Relaxed point defects in YLuCu4 (Imm2)

Each is one defect in a periodic cell, named by the atoms that it adds and removes. Nearby atoms may have rearranged, and its site needn't be the most stable one. Unless it was free, the lattice is the bulk crystal's, which may come from another functional.

One interstitial H atom (Cu8HLu2Y2), relaxed in r2SCAN with the lattice free:
13
Lattice="2.14 3.365 -3.5452 0.0063 0.0142 7.1067 4.3203 -6.7658 -0.0088" pbc="T T T"
Y 4.279 -0.011 -3.189
Cu 2.138 2.058 -2.38
Cu 4.313 -2.081 -1.174
Lu 2.171 -0.001 -0.323
Cu 4.312 -5.522 1.146
Cu 4.313 -1.323 1.16
Cu 2.146 1.335 2.326
Cu 2.177 -1.32 2.356
Lu 4.299 -3.375 3.204
Y 0.019 0.01 3.922
H 2.149 0.376 4.625
Cu 2.172 -2.112 4.727
Cu 4.298 -4.643 5.934
